Relaxed structures from a DFT study of these cases:
- the (111) surface of RhAl (Pm-3m)
- the (210) surface of RhAl (Pm-3m)
- the (100) surface of RhAl (Pm-3m)
- the (211) surface of RhAl (Pm-3m)
- the (110) surface of RhAl (Pm-3m)

They can include metastable forms and reference structures, such as a clean host or a free molecule. Learned potentials proposed many of the starting structures, and made any amorphous part.

A slab (6 Al and 5 Rh atoms), relaxed in rev-vdW-DF2 with the first atom held:
11
Lattice="2.9898 0 0 0 2.9898 0 0 0 28" pbc="T T F"
Rh 1.495 1.495 13.475
Al 2.988 2.985 5.946
Rh 1.493 1.49 7.379
Al 2.988 2.986 8.955
Rh 1.493 1.492 10.463
Al 2.989 2.988 11.969
Al 0 2.988 14.98
Rh 1.495 1.492 16.487
Al 0 2.987 17.994
Rh 1.495 1.491 19.57
Al 0.001 2.986 21.003

A slab (5 Al and 6 Rh atoms), relaxed in rev-vdW-DF2 with the first atom held:
11
Lattice="2.9898 0 0 0 2.9898 0 0 0 28" pbc="T T F"
Al 0 0 13.475
Rh 1.495 1.496 6.145
Al 2.989 0.001 7.418
Rh 1.495 1.496 9.031
Al 0 0.001 10.464
Rh 1.495 1.495 11.988
Rh 1.495 1.495 14.96
Al 0 0.001 16.483
Rh 1.495 1.496 17.916
Al 0.001 0.001 19.529
Rh 1.496 1.496 20.801

A slab (7 Al and 7 Rh atoms), relaxed in rev-vdW-DF2 with the first 2 atoms held:
14
Lattice="2.9898 0 0 0 4.2282 0 0 0 26" pbc="T T F"
Rh 1.495 0 12.342
Al 0 2.114 12.342
Al 0 0.002 5.894
Rh 1.495 2.116 6.096
Al 0 2.116 8.086
Rh 1.495 0.002 8.164
Al 0 0.001 10.218
Rh 1.495 2.115 10.244
Rh 1.495 2.114 14.44
Al 0 0 14.467
Rh 1.495 4.228 16.52
Al 0 2.114 16.598
Rh 1.495 2.114 18.588
Al 0 4.228 18.791

A slab (8 Al and 7 Rh atoms), relaxed in rev-vdW-DF2 with the first 3 atoms held:
15
Lattice="4.2282 0 0 -2.1141 3.6617 0 0 0 26" pbc="T T F"
Al 0 2.441 11.178
Rh 0 0 12.041
Al 2.114 1.221 12.905
Al 0 2.441 6.064
Rh 0 0 6.945
Al 2.114 1.221 7.602
Rh 0 2.441 8.654
Al 0 0 9.443
Rh 2.114 1.221 10.328
Rh 0 2.441 13.755
Al 0 0 14.64
Rh 2.114 1.221 15.429
Al 0 2.441 16.481
Rh 0 0 17.138
Al 2.114 1.221 18.02

A slab (7 Al and 8 Rh atoms), relaxed in rev-vdW-DF2 with the first 3 atoms held:
15
Lattice="4.2282 0 0 -2.1141 3.6617 0 0 0 26" pbc="T T F"
Rh 2.114 1.221 11.178
Al 0 2.441 12.042
Rh 0 0 12.905
Rh 2.114 1.221 6.182
Al 0 2.441 6.787
Rh 0 0 7.779
Al 2.114 1.221 8.582
Rh 0 2.441 9.488
Al 0 0 10.292
Al 2.114 1.221 13.791
Rh 0 2.441 14.595
Al 0 0 15.501
Rh 2.114 1.22 16.303
Al 0 2.441 17.296
Rh 0 0 17.9

A slab (10 Al and 9 Rh atoms), relaxed in rev-vdW-DF2 with the first 5 atoms held:
19
Lattice="2.9898 0 0 0 6.6854 0 0 0 26" pbc="T T F"
Rh 1.495 3.343 10.68
Al 0 5.348 11.348
Rh 1.495 0.668 12.017
Al 0 2.674 12.685
Rh 1.495 4.68 13.354
Al 0 2.868 6.109
Rh 1.495 4.68 6.791
Al 0 6.649 7.212
Rh 1.494 1.917 7.958
Al 0 4.003 8.692
Rh 1.495 6.018 9.373
Al 0 1.324 9.995
Al 0 0.013 14.038
Rh 1.495 2.005 14.661
Al 0 4.02 15.341
Rh 1.495 6.105 16.075
Al 0 1.374 16.821
Rh 1.495 3.344 17.242
Al 0 5.156 17.924

A slab (9 Al and 10 Rh atoms), relaxed in rev-vdW-DF2 with the first 5 atoms held:
19
Lattice="2.9898 0 0 0 6.6854 0 0 0 26" pbc="T T F"
Al 0 1.337 10.68
Rh 1.495 3.343 11.348
Al 0 5.348 12.017
Rh 1.495 0.668 12.685
Al 0 2.674 13.354
Rh 1.495 0.749 6.179
Al 0 2.693 6.627
Rh 1.495 4.608 7.377
Al 0 6.619 7.959
Rh 1.495 1.979 8.733
Al 0 4.005 9.302
Rh 1.495 6.016 10.042
Rh 1.495 4.68 13.992
Al 0 0.006 14.732
Rh 1.495 2.032 15.3
Al 0 4.078 16.075
Rh 1.495 6.088 16.657
Al 0 1.318 17.407
Rh 1.495 3.261 17.854

A slab (11 Al and 11 Rh atoms), relaxed in rev-vdW-DF2 with the first 6 atoms held:
22
Lattice="4.2282 0 0 0 5.1785 0 0 0 26" pbc="T T F"
Rh 2.114 0.863 10.882
Al 2.114 3.452 10.882
Al 0 0 12.103
Rh 0 2.589 12.103
Al 2.114 1.726 13.323
Rh 2.114 4.315 13.323
Al 2.114 1.746 6.053
Rh 2.114 4.351 6.158
Al 0 3.511 7.093
Rh 0 0.945 7.221
Al 2.114 0.014 8.439
Rh 2.114 2.605 8.491
Al 0 1.736 9.621
Rh 0 4.322 9.678
Rh 0 0.857 14.528
Al 0 3.442 14.585
Rh 2.114 2.573 15.715
Al 2.114 5.165 15.767
Rh 0 4.233 16.985
Al 0 1.667 17.112
Rh 2.114 0.827 18.048
Al 2.114 3.433 18.153
